Relaxed structures from a DFT study of interstitial Cu at the inversion domain boundary of the type IDB* on (10-10) in ZnO (P63mc)

They can include metastable forms and reference structures, such as a clean host or a free molecule. Learned potentials proposed many of the starting structures, and made any amorphous part.

A guest at one site (CuO144Zn144, charge +1), relaxed in r2SCAN:
289
Lattice="9.7068 0 0 0 10.4233 0 0 0 33.7427" pbc="T T T"
O 3.231 3.209 0.887
O 6.466 3.212 0.895
O 9.701 3.209 0.887
Zn 3.231 5.185 0.898
Zn 6.466 5.188 0.9
Zn 9.701 5.185 0.898
O 3.23 8.419 0.883
O 6.466 8.419 0.887
O 9.701 8.419 0.883
Zn 3.231 10.396 0.909
Zn 6.466 10.395 0.921
Zn 9.7 10.396 0.909
O 1.612 0.606 1.82
O 4.845 0.607 1.826
O 8.086 0.607 1.826
Zn 1.612 2.583 1.827
Zn 4.847 2.583 1.831
Zn 8.085 2.583 1.831
O 1.612 5.817 1.814
O 4.847 5.818 1.816
O 8.084 5.818 1.816
Zn 1.612 7.793 1.825
Zn 4.847 7.793 1.828
Zn 8.085 7.793 1.828
O 1.612 3.217 3.684
O 4.847 3.217 3.688
O 8.084 3.217 3.688
Zn 1.612 5.194 3.692
Zn 4.848 5.194 3.694
Zn 8.084 5.194 3.694
O 1.612 8.427 3.682
O 4.848 8.427 3.684
O 8.084 8.427 3.684
Zn 1.612 10.405 3.698
Zn 4.847 10.405 3.702
Zn 8.084 10.405 3.702
O 3.229 0.611 4.617
O 6.466 0.611 4.617
O 9.703 0.611 4.617
Zn 3.229 2.585 4.615
Zn 6.466 2.585 4.615
Zn 9.702 2.585 4.615
O 3.229 5.823 4.612
O 6.466 5.823 4.613
O 9.702 5.823 4.612
Zn 3.229 7.796 4.614
Zn 6.466 7.796 4.614
Zn 9.702 7.796 4.614
O 3.23 3.225 6.478
O 6.466 3.225 6.479
O 9.701 3.225 6.478
Zn 3.23 5.204 6.493
Zn 6.466 5.203 6.494
Zn 9.701 5.204 6.493
O 3.23 8.435 6.477
O 6.466 8.435 6.478
O 9.701 8.435 6.477
Zn 3.23 10.414 6.497
Zn 6.466 10.414 6.497
Zn 9.702 10.414 6.497
O 1.612 0.596 7.399
O 4.848 0.596 7.399
O 8.084 0.596 7.399
Zn 1.612 2.624 7.387
Zn 4.848 2.624 7.387
Zn 8.084 2.624 7.387
O 1.612 5.808 7.398
O 4.848 5.808 7.398
O 8.084 5.808 7.398
Zn 1.612 7.835 7.388
Zn 4.848 7.835 7.388
Zn 8.084 7.835 7.388
Zn 1.612 0.632 9.365
Zn 4.848 0.632 9.365
Zn 8.084 0.632 9.365
O 1.612 2.66 9.353
O 4.848 2.66 9.354
O 8.084 2.66 9.354
Zn 1.612 5.844 9.364
Zn 4.848 5.844 9.365
Zn 8.084 5.844 9.365
O 1.612 7.871 9.355
O 4.848 7.871 9.355
O 8.084 7.871 9.355
O 3.23 0.031 10.275
O 6.466 0.031 10.274
O 9.701 0.031 10.275
Zn 3.23 3.265 10.256
Zn 6.466 3.265 10.255
Zn 9.702 3.265 10.256
O 3.23 5.244 10.275
O 6.466 5.244 10.275
O 9.701 5.244 10.275
Zn 3.23 8.475 10.259
Zn 6.466 8.475 10.259
Zn 9.701 8.475 10.259
Zn 3.229 0.671 12.138
Zn 6.466 0.671 12.137
Zn 9.702 0.671 12.138
O 3.229 2.644 12.136
O 6.466 2.644 12.136
O 9.703 2.644 12.136
Zn 3.229 5.883 12.139
Zn 6.466 5.883 12.138
Zn 9.702 5.883 12.139
O 3.229 7.856 12.14
O 6.466 7.856 12.14
O 9.702 7.856 12.14
O 1.612 0.039 13.068
O 4.847 0.038 13.065
O 8.084 0.038 13.065
Zn 1.612 3.274 13.055
Zn 4.847 3.274 13.05
Zn 8.084 3.274 13.05
O 1.612 5.251 13.07
O 4.848 5.251 13.068
O 8.084 5.251 13.068
Zn 1.612 8.485 13.06
Zn 4.848 8.485 13.059
Zn 8.084 8.485 13.059
Zn 1.612 0.673 14.925
Zn 4.847 0.672 14.921
Zn 8.085 0.672 14.921
O 1.612 2.65 14.932
O 4.846 2.649 14.926
O 8.086 2.649 14.926
Zn 1.612 5.886 14.927
Zn 4.847 5.886 14.925
Zn 8.085 5.886 14.925
O 1.612 7.862 14.939
O 4.847 7.861 14.937
O 8.084 7.861 14.937
Zn 3.231 3.283 15.843
Zn 6.466 3.284 15.831
Zn 9.701 3.283 15.843
O 3.231 0.047 15.865
O 6.466 0.044 15.858
O 9.701 0.047 15.865
O 3.23 5.259 15.87
O 6.466 5.26 15.866
O 9.701 5.259 15.87
Zn 3.231 8.494 15.855
Zn 6.466 8.491 15.853
Zn 9.701 8.494 15.855
Zn 3.233 0.683 17.717
Zn 6.466 0.679 17.708
Zn 9.698 0.683 17.717
O 3.233 2.661 17.725
O 6.466 2.656 17.707
O 9.698 2.661 17.725
Zn 3.231 5.898 17.721
Zn 6.466 5.896 17.718
Zn 9.7 5.898 17.721
O 3.231 7.874 17.737
O 6.466 7.871 17.735
O 9.701 7.874 17.737
Zn 1.612 3.3 18.62
Zn 4.859 3.297 18.619
Zn 8.073 3.297 18.619
Zn 1.612 8.51 18.646
O 1.612 0.063 18.661
O 4.852 0.055 18.66
O 8.079 0.055 18.66
O 1.612 5.275 18.67
O 4.849 5.273 18.671
O 8.083 5.273 18.671
Zn 4.85 8.503 18.65
Zn 8.082 8.503 18.65
Zn 1.612 0.708 20.507
Zn 4.867 0.689 20.508
Zn 8.064 0.689 20.508
O 1.612 2.688 20.512
O 4.875 2.666 20.498
O 8.057 2.666 20.498
Zn 1.612 5.919 20.519
Zn 4.858 5.912 20.522
Zn 8.073 5.912 20.522
O 1.612 7.893 20.534
O 4.85 7.887 20.539
O 8.082 7.887 20.539
O 3.234 0.079 21.445
O 9.697 0.079 21.445
Zn 3.264 3.326 21.352
Zn 6.466 3.308 21.45
Zn 9.667 3.326 21.352
Zn 3.229 8.527 21.436
Zn 9.702 8.527 21.436
O 6.466 0.068 21.489
O 3.229 5.298 21.477
O 6.466 5.283 21.483
O 9.702 5.298 21.477
Zn 6.466 8.516 21.458
O 3.253 2.693 23.247
O 9.678 2.693 23.247
Zn 3.284 0.686 23.289
Zn 9.648 0.686 23.289
O 6.466 2.667 23.328
Zn 3.283 5.964 23.326
Zn 9.648 5.964 23.326
O 3.226 7.93 23.337
O 6.466 7.874 23.339
O 9.706 7.93 23.337
Zn 6.466 0.688 23.36
Zn 6.466 5.889 23.357
Zn 1.612 3.535 23.83
O 1.612 0.088 24.242
Zn 4.845 3.258 24.235
Zn 8.086 3.258 24.235
O 4.845 0.092 24.288
O 8.087 0.092 24.288
O 4.843 5.287 24.276
O 8.089 5.287 24.276
O 1.612 5.397 24.252
Zn 1.612 8.467 24.281
Zn 4.859 8.484 24.251
Zn 8.072 8.484 24.251
Cu 1.613 1.628 25.248
O 4.845 3.164 26.207
O 8.087 3.164 26.207
Zn 1.612 5.212 26.214
Zn 4.859 5.196 26.244
Zn 8.072 5.196 26.244
O 1.612 8.282 26.243
O 4.843 8.392 26.219
O 8.089 8.392 26.219
O 1.612 3.168 26.254
Zn 4.845 10.421 26.26
Zn 8.086 10.421 26.26
Zn 1.612 10.144 26.665
Zn 6.466 2.568 27.135
Zn 6.466 7.79 27.138
O 3.253 0.563 27.248
O 6.466 0.588 27.167
O 9.678 0.563 27.248
Zn 3.284 2.569 27.206
Zn 9.648 2.569 27.206
O 3.226 5.749 27.158
O 9.706 5.749 27.158
O 6.466 5.805 27.156
Zn 3.283 7.715 27.169
Zn 9.648 7.715 27.169
O 6.466 3.187 29.006
Zn 6.466 5.163 29.038
O 3.229 8.381 29.019
O 6.466 8.396 29.012
O 9.702 8.381 29.019
Zn 6.466 10.371 29.046
O 3.234 3.177 29.05
O 9.697 3.177 29.05
Zn 3.229 5.152 29.059
Zn 9.702 5.152 29.059
Zn 3.264 10.353 29.143
Zn 9.667 10.353 29.143
O 1.612 0.568 29.984
O 4.875 0.589 29.997
O 8.057 0.589 29.997
Zn 1.612 2.548 29.988
Zn 4.867 2.567 29.987
Zn 8.064 2.567 29.987
O 1.612 5.786 29.962
O 4.85 5.792 29.956
O 8.082 5.792 29.956
Zn 1.612 7.76 29.976
Zn 4.858 7.767 29.974
Zn 8.073 7.767 29.974
O 1.612 3.192 31.834
O 4.852 3.2 31.835
O 8.079 3.2 31.835
Zn 1.612 5.169 31.849
Zn 4.85 5.176 31.845
Zn 8.082 5.176 31.845
O 1.612 8.404 31.825
O 4.849 8.406 31.824
O 8.083 8.406 31.824
Zn 1.612 10.379 31.875
Zn 4.859 10.382 31.876
Zn 8.073 10.382 31.876
O 3.233 0.595 32.77
O 6.466 0.6 32.788
O 9.698 0.595 32.77
Zn 3.233 2.573 32.778
Zn 6.466 2.576 32.788
Zn 9.698 2.573 32.778
O 3.231 5.805 32.758
O 6.466 5.808 32.76
O 9.701 5.805 32.758
Zn 3.231 7.781 32.774
Zn 6.466 7.783 32.778
Zn 9.7 7.781 32.774

A guest at one site (CuO144Zn144, charge +1), relaxed in r2SCAN:
289
Lattice="9.7068 0 0 0 10.4233 0 0 0 33.7427" pbc="T T T"
Zn 3.221 5.183 0.838
Zn 6.455 5.18 0.835
Zn 9.692 5.18 0.842
O 6.447 8.418 0.847
Zn 3.219 10.395 0.835
Zn 6.435 10.394 0.826
Zn 9.688 10.389 0.836
O 3.222 3.208 0.865
O 6.448 3.205 0.868
O 9.693 3.204 0.867
O 3.218 8.418 0.85
O 9.686 8.412 0.859
Zn 8.058 7.774 1.747
O 1.599 0.595 1.781
O 4.83 0.599 1.794
O 8.059 0.598 1.761
Zn 1.607 2.571 1.774
Zn 4.833 2.576 1.794
Zn 8.07 2.573 1.769
O 1.602 5.804 1.793
O 4.84 5.809 1.784
O 8.072 5.798 1.795
Zn 1.606 7.78 1.753
Zn 4.834 7.786 1.765
Zn 1.615 5.133 3.631
Zn 8.06 5.137 3.636
Zn 4.846 5.154 3.622
O 1.596 8.424 3.642
O 4.832 8.429 3.639
O 8.05 8.407 3.638
Zn 1.612 10.404 3.627
Zn 4.819 10.406 3.647
Zn 8.009 10.386 3.591
O 1.606 3.163 3.671
O 4.83 3.183 3.683
O 8.076 3.165 3.669
Zn 9.68 7.725 4.439
O 3.223 5.826 4.542
Zn 3.217 7.8 4.543
O 9.651 0.532 4.556
O 3.203 0.602 4.621
O 6.441 0.587 4.606
Zn 6.454 2.567 4.611
Zn 9.687 2.564 4.58
O 6.457 5.79 4.583
O 9.696 5.761 4.559
Zn 6.436 7.767 4.557
Zn 3.211 2.589 4.652
Zn 9.509 10.027 6.238
Zn 6.435 5.24 6.448
Zn 3.35 5.349 6.399
O 3.235 8.356 6.442
O 6.399 8.361 6.424
O 0.085 3.188 6.493
O 6.477 3.206 6.468
O 3.3 3.325 6.482
Zn 9.705 5.661 6.482
O 9.653 8.038 6.451
Zn 3.27 10.37 6.456
Zn 6.392 10.402 6.46
Cu 0.816 1.581 6.983
O 4.818 0.604 7.409
Zn 4.869 2.643 7.405
Zn 4.833 7.837 7.426
Zn 8.116 3.296 7.514
O 8.099 5.386 7.499
O 1.669 5.589 7.493
O 4.887 5.819 7.45
Zn 1.619 8.174 7.49
Zn 7.969 8.236 7.547
O 1.552 10.4 7.474
O 8.057 10.352 7.479
Zn 1.776 3.616 7.683
Zn 8.115 0.654 9.288
O 8.122 2.645 9.331
Zn 4.875 0.649 9.393
Zn 1.631 0.674 9.38
O 1.665 2.697 9.383
O 4.879 2.674 9.369
Zn 4.881 5.862 9.424
Zn 8.103 5.858 9.409
O 8.095 7.835 9.407
O 1.619 7.908 9.39
O 4.86 7.897 9.382
Zn 1.637 5.944 9.471
O 0.007 0.078 10.288
O 3.242 0.07 10.289
O 6.505 0.056 10.272
Zn 0.012 3.264 10.327
Zn 3.301 3.281 10.35
Zn 6.498 3.256 10.3
O 0.023 5.242 10.306
O 6.49 5.235 10.313
O 3.255 5.26 10.311
Zn 3.258 8.518 10.319
Zn 6.47 8.506 10.323
Zn 9.699 8.533 10.324
Zn 0.005 0.673 12.182
Zn 3.247 0.673 12.189
Zn 6.493 0.669 12.165
O 0.014 2.648 12.171
O 3.256 2.647 12.187
O 6.494 2.644 12.158
Zn 0.01 5.886 12.192
Zn 3.255 5.891 12.203
Zn 6.487 5.882 12.19
O 0.009 7.862 12.159
O 3.244 7.866 12.163
O 6.481 7.858 12.167
O 1.627 0.039 13.088
O 4.873 0.039 13.081
O 8.1 0.034 13.092
Zn 1.632 3.278 13.118
Zn 4.883 3.271 13.118
Zn 8.101 3.273 13.117
O 4.87 5.248 13.1
O 8.104 5.249 13.099
O 1.631 5.254 13.096
Zn 1.625 8.486 13.113
Zn 4.865 8.486 13.114
Zn 8.098 8.482 13.115
Zn 1.626 0.661 14.973
Zn 4.866 0.658 14.969
Zn 8.098 0.659 14.974
O 1.628 2.637 14.965
O 4.868 2.635 14.966
O 8.099 2.636 14.964
Zn 1.628 5.873 14.982
Zn 4.865 5.872 14.983
Zn 8.099 5.872 14.983
O 1.626 7.849 14.961
O 4.862 7.849 14.962
O 8.098 7.848 14.964
O 0.009 0.029 15.888
O 3.247 0.029 15.884
O 6.48 0.027 15.889
Zn 0.01 3.263 15.908
Zn 3.248 3.262 15.905
Zn 6.483 3.262 15.911
O 0.011 5.239 15.894
O 3.246 5.239 15.892
O 6.482 5.239 15.895
Zn 0.009 8.476 15.907
Zn 3.244 8.476 15.905
Zn 6.48 8.475 15.906
Zn 0.006 0.654 17.767
Zn 3.242 0.654 17.764
Zn 6.477 0.653 17.767
O 0.006 2.63 17.762
O 3.242 2.63 17.759
O 6.478 2.63 17.763
Zn 0.007 5.866 17.772
Zn 3.242 5.865 17.77
Zn 6.478 5.866 17.773
O 0.006 7.842 17.76
O 3.241 7.842 17.758
O 6.477 7.842 17.76
O 1.625 0.024 18.685
O 4.859 0.024 18.686
O 8.095 0.024 18.686
Zn 1.625 3.259 18.697
Zn 4.859 3.259 18.698
Zn 8.096 3.259 18.699
O 1.625 5.236 18.689
O 4.859 5.236 18.689
O 8.096 5.236 18.69
Zn 1.624 8.472 18.696
Zn 4.858 8.471 18.696
Zn 8.095 8.471 18.697
Zn 1.621 0.653 20.559
Zn 4.855 0.653 20.56
Zn 8.091 0.653 20.561
O 1.62 2.63 20.557
O 4.855 2.63 20.558
O 8.091 2.63 20.558
Zn 1.62 5.865 20.563
Zn 4.856 5.865 20.563
Zn 8.091 5.865 20.564
O 1.62 7.842 20.556
O 4.855 7.842 20.556
O 8.091 7.842 20.556
O 0.003 0.026 21.481
O 3.238 0.026 21.482
O 6.473 0.026 21.482
Zn 0.003 3.265 21.483
Zn 3.238 3.265 21.483
Zn 6.473 3.265 21.483
O 0.003 5.238 21.484
O 3.238 5.238 21.484
O 6.473 5.238 21.484
Zn 0.002 8.477 21.482
Zn 3.237 8.477 21.482
Zn 6.473 8.476 21.482
O 3.234 7.842 23.349
O 6.469 7.842 23.348
O 9.705 7.842 23.348
Zn 3.234 0.652 23.359
Zn 6.47 0.652 23.359
Zn 9.705 0.652 23.358
O 3.234 2.63 23.35
O 6.469 2.63 23.35
O 9.705 2.63 23.35
Zn 3.234 5.863 23.361
Zn 6.47 5.863 23.361
Zn 9.705 5.863 23.361
O 1.616 0.049 24.265
O 4.852 0.049 24.265
O 8.088 0.049 24.265
Zn 1.616 3.232 24.257
Zn 4.852 3.233 24.258
Zn 8.087 3.232 24.257
O 1.616 5.26 24.267
O 4.852 5.26 24.268
O 8.088 5.26 24.267
Zn 1.616 8.445 24.254
Zn 4.852 8.445 24.255
Zn 8.087 8.445 24.255
Zn 1.61 0.019 26.229
Zn 4.846 0.019 26.229
Zn 8.082 0.019 26.229
O 1.61 3.202 26.226
O 4.846 3.202 26.227
O 8.082 3.202 26.226
Zn 1.61 5.23 26.231
Zn 4.846 5.23 26.232
Zn 8.082 5.23 26.231
O 1.61 8.414 26.223
O 4.846 8.414 26.224
O 8.082 8.414 26.223
O 3.228 0.619 27.14
O 6.464 0.619 27.141
O 9.699 0.619 27.142
Zn 3.228 2.598 27.127
Zn 6.464 2.598 27.128
Zn 9.699 2.598 27.128
O 3.228 5.831 27.143
O 6.464 5.831 27.143
O 9.7 5.831 27.144
Zn 3.227 7.809 27.123
Zn 6.464 7.81 27.124
Zn 9.699 7.81 27.124
O 3.224 3.219 29.01
O 6.461 3.219 29.011
O 9.695 3.218 29.012
Zn 3.224 5.192 29.004
Zn 6.461 5.192 29.004
Zn 9.696 5.191 29.005
O 3.223 8.431 29.006
O 6.46 8.431 29.006
O 9.695 8.431 29.007
Zn 3.223 10.404 29.001
Zn 6.461 10.404 29.002
Zn 9.695 10.404 29.003
O 1.606 0.613 29.935
O 4.841 0.614 29.93
O 8.078 0.613 29.935
Zn 1.607 2.59 29.928
Zn 4.842 2.591 29.926
Zn 8.078 2.59 29.929
O 1.607 5.824 29.937
O 4.843 5.824 29.935
O 8.079 5.824 29.937
Zn 1.606 7.801 29.923
Zn 4.841 7.801 29.918
Zn 8.078 7.802 29.922
O 1.603 3.214 31.809
O 4.838 3.216 31.806
O 8.074 3.213 31.811
Zn 1.603 5.19 31.791
Zn 4.839 5.191 31.789
Zn 8.077 5.189 31.79
O 1.601 8.427 31.802
O 4.837 8.428 31.797
O 8.074 8.427 31.802
Zn 1.603 10.404 31.789
Zn 4.835 10.404 31.782
Zn 8.073 10.404 31.789
O 3.221 0.608 32.731
O 6.451 0.609 32.724
O 9.692 0.606 32.732
Zn 3.223 2.585 32.724
Zn 6.454 2.585 32.724
Zn 9.693 2.582 32.724
O 3.221 5.818 32.732
O 6.458 5.817 32.731
O 9.693 5.817 32.736
Zn 3.221 7.794 32.71
Zn 6.454 7.794 32.707
Zn 9.691 7.794 32.714

A guest at one site (CuO144Zn144, charge +1), relaxed in r2SCAN:
289
Lattice="9.7068 0 0 0 10.4233 0 0 0 33.7427" pbc="T T T"
O 0 3.183 0.822
O 3.265 3.201 0.837
O 6.442 3.201 0.837
Zn 0 5.277 0.778
Zn 3.263 10.346 0.847
Zn 6.444 10.346 0.847
Zn 0 10.351 0.848
Zn 3.241 5.182 0.857
Zn 6.466 5.182 0.857
O 0 8.376 0.86
O 3.243 8.381 0.866
O 6.464 8.381 0.865
Zn 1.743 2.445 1.716
Zn 7.964 2.444 1.716
O 1.626 0.525 1.807
O 8.081 0.525 1.807
O 4.853 0.587 1.809
Zn 4.853 2.562 1.805
O 1.62 5.796 1.811
O 4.853 5.784 1.818
O 8.087 5.796 1.811
Zn 1.624 7.789 1.802
Zn 4.853 7.761 1.811
Zn 8.083 7.789 1.802
Cu 0 3.778 2.737
O 1.651 3.187 3.696
O 4.853 3.195 3.671
O 8.055 3.187 3.696
Zn 4.853 5.173 3.687
Zn 1.684 5.28 3.732
Zn 8.023 5.28 3.732
O 1.624 8.386 3.68
O 4.853 8.419 3.669
O 8.083 8.386 3.68
Zn 1.631 10.363 3.697
Zn 4.853 10.394 3.683
Zn 8.076 10.363 3.697
O 0 0.537 4.631
O 3.235 0.592 4.62
O 6.472 0.592 4.62
Zn 3.271 2.558 4.648
Zn 6.436 2.558 4.648
O 0 5.811 4.629
Zn 0 7.8 4.628
Zn 3.255 7.811 4.634
Zn 6.452 7.811 4.634
O 3.272 5.83 4.651
O 6.434 5.83 4.651
Zn 0 2.455 4.776
O 0 3.23 6.527
O 3.239 3.225 6.488
O 6.468 3.225 6.488
Zn 0 5.215 6.529
Zn 3.245 5.206 6.541
Zn 6.462 5.206 6.541
O 0 8.413 6.491
O 3.237 8.44 6.49
O 6.47 8.44 6.49
Zn 3.236 10.419 6.524
Zn 6.471 10.419 6.524
Zn 0 10.382 6.556
O 1.617 0.608 7.414
O 4.853 0.607 7.415
O 8.09 0.608 7.414
Zn 1.636 2.638 7.44
Zn 4.853 2.634 7.428
Zn 8.071 2.638 7.44
O 1.62 5.805 7.42
O 4.853 5.817 7.434
O 8.086 5.805 7.42
Zn 1.626 7.834 7.417
Zn 4.853 7.847 7.423
Zn 8.081 7.834 7.417
Zn 1.619 0.645 9.402
Zn 4.853 0.644 9.4
Zn 8.088 0.645 9.402
O 1.621 2.672 9.384
O 4.853 2.673 9.376
O 8.086 2.672 9.384
Zn 1.618 5.858 9.405
Zn 4.853 5.865 9.415
Zn 8.089 5.858 9.405
O 1.619 7.884 9.369
O 4.853 7.891 9.375
O 8.088 7.884 9.369
O 0 0.04 10.292
O 3.236 0.043 10.294
O 6.471 0.043 10.294
Zn 0 3.276 10.302
Zn 3.239 3.277 10.305
Zn 6.468 3.277 10.305
O 0 5.254 10.296
O 3.235 5.255 10.3
O 6.472 5.255 10.3
Zn 0 8.484 10.293
Zn 3.234 8.488 10.297
Zn 6.473 8.488 10.297
Zn 0 0.673 12.176
Zn 3.236 0.674 12.179
Zn 6.471 0.674 12.179
O 0 2.647 12.161
O 3.237 2.647 12.163
O 6.47 2.647 12.163
Zn 0 5.887 12.18
Zn 3.235 5.887 12.183
Zn 6.472 5.887 12.183
O 0 7.86 12.156
O 3.235 7.86 12.159
O 6.472 7.86 12.159
O 1.617 0.039 13.087
O 4.853 0.038 13.088
O 8.089 0.039 13.087
Zn 1.617 3.273 13.1
Zn 4.853 3.274 13.103
Zn 8.089 3.273 13.1
O 1.617 5.25 13.09
O 8.09 5.25 13.09
O 4.853 5.251 13.09
Zn 1.617 8.485 13.097
Zn 4.853 8.485 13.098
Zn 8.09 8.485 13.097
Zn 1.618 0.664 14.964
Zn 4.853 0.664 14.965
Zn 8.089 0.664 14.964
O 1.618 2.641 14.958
O 4.853 2.641 14.959
O 8.089 2.641 14.958
Zn 1.618 5.876 14.966
Zn 4.853 5.877 14.967
Zn 8.089 5.876 14.966
O 1.618 7.853 14.955
O 4.853 7.853 14.956
O 8.089 7.853 14.955
O 0 0.034 15.885
O 3.235 0.034 15.885
O 6.472 0.034 15.885
Zn 0 3.269 15.893
Zn 3.235 3.269 15.893
Zn 6.472 3.269 15.893
O 0 5.246 15.886
O 3.235 5.246 15.886
O 6.472 5.246 15.886
Zn 0 8.481 15.892
Zn 3.235 8.48 15.892
Zn 6.472 8.48 15.892
Zn 0 0.663 17.756
Zn 3.236 0.663 17.756
Zn 6.471 0.663 17.756
O 0 2.64 17.754
O 3.236 2.64 17.755
O 6.471 2.64 17.755
Zn 0 5.875 17.757
Zn 3.236 5.875 17.757
Zn 6.471 5.875 17.757
O 0 7.852 17.754
O 3.236 7.852 17.754
O 6.471 7.852 17.754
O 1.618 0.035 18.683
O 4.853 0.035 18.683
O 8.089 0.035 18.683
Zn 1.618 3.27 18.684
Zn 4.853 3.27 18.684
Zn 8.089 3.27 18.684
O 1.618 5.247 18.683
O 4.853 5.247 18.683
O 8.089 5.247 18.683
Zn 1.618 8.482 18.684
Zn 4.853 8.482 18.684
Zn 8.089 8.482 18.684
Zn 1.618 0.667 20.55
Zn 4.853 0.667 20.55
Zn 8.089 0.667 20.55
Zn 1.618 5.879 20.549
Zn 4.853 5.879 20.549
Zn 8.089 5.879 20.549
O 1.618 2.644 20.551
O 4.853 2.644 20.551
O 8.089 2.644 20.551
O 1.618 7.856 20.551
O 4.853 7.856 20.551
O 8.089 7.856 20.551
O 0 0.042 21.481
O 3.236 0.042 21.48
O 6.471 0.042 21.48
Zn 0 3.281 21.469
Zn 3.235 3.281 21.469
Zn 6.471 3.281 21.469
O 0 5.254 21.479
O 3.236 5.254 21.478
O 6.471 5.254 21.478
Zn 0 8.492 21.47
Zn 3.236 8.492 21.47
Zn 6.471 8.492 21.47
Zn 0 0.67 23.35
Zn 3.235 0.67 23.35
Zn 6.472 0.67 23.35
O 0 2.648 23.343
O 3.235 2.648 23.343
O 6.472 2.648 23.343
Zn 0 5.883 23.348
Zn 3.235 5.883 23.347
Zn 6.472 5.883 23.347
O 0 7.861 23.345
O 3.235 7.861 23.345
O 6.472 7.861 23.345
Zn 1.617 3.254 24.242
Zn 4.853 3.253 24.24
Zn 8.089 3.254 24.242
Zn 1.618 8.465 24.246
Zn 4.853 8.465 24.244
Zn 8.089 8.465 24.246
O 1.618 0.069 24.266
O 4.853 0.069 24.265
O 8.089 0.069 24.266
O 1.618 5.28 24.262
O 4.853 5.28 24.259
O 8.089 5.28 24.262
Zn 1.617 0.033 26.224
Zn 4.853 0.033 26.223
Zn 8.09 0.033 26.224
O 1.617 3.217 26.218
O 4.853 3.216 26.216
O 8.09 3.217 26.218
Zn 1.618 5.246 26.22
Zn 4.853 5.246 26.216
Zn 8.089 5.246 26.22
O 1.617 8.428 26.222
O 4.853 8.429 26.22
O 8.089 8.428 26.222
O 0 0.63 27.147
O 3.236 0.63 27.145
O 6.471 0.63 27.145
Zn 0 2.609 27.112
Zn 3.236 2.608 27.107
Zn 6.471 2.608 27.107
O 0 5.842 27.14
O 3.237 5.842 27.138
O 6.47 5.842 27.138
Zn 0 7.821 27.116
Zn 3.236 7.822 27.114
Zn 6.471 7.822 27.114
O 0 3.222 29.005
O 3.236 3.222 28.999
O 6.471 3.222 28.999
Zn 0 5.196 28.993
Zn 3.24 5.196 28.99
Zn 6.467 5.196 28.99
O 0 8.433 29.01
O 3.237 8.433 29.006
O 6.47 8.433 29.006
Zn 0 10.405 29.001
Zn 3.236 10.405 28.998
Zn 6.471 10.405 28.998
O 1.618 0.611 29.942
O 4.853 0.61 29.942
O 8.088 0.611 29.942
Zn 1.621 2.587 29.904
Zn 4.853 2.586 29.901
Zn 8.086 2.587 29.904
O 1.621 5.824 29.928
O 4.853 5.824 29.938
O 8.086 5.824 29.928
Zn 1.62 7.801 29.915
Zn 4.853 7.801 29.919
Zn 8.087 7.801 29.915
O 1.623 3.203 31.796
O 4.853 3.21 31.785
O 8.084 3.203 31.796
Zn 1.633 5.18 31.77
Zn 4.853 5.186 31.787
Zn 8.074 5.18 31.77
O 1.626 8.42 31.803
O 4.853 8.415 31.807
O 8.081 8.42 31.803
Zn 1.625 10.395 31.791
Zn 4.853 10.39 31.789
Zn 8.082 10.395 31.791
O 0 0.588 32.747
O 3.238 0.593 32.75
O 6.469 0.593 32.75
Zn 0 2.558 32.668
Zn 3.248 2.568 32.693
Zn 6.459 2.568 32.693
O 0 5.822 32.688
O 3.234 5.8 32.742
O 6.472 5.799 32.742
Zn 0 7.807 32.7
Zn 3.238 7.777 32.72
Zn 6.469 7.777 32.72
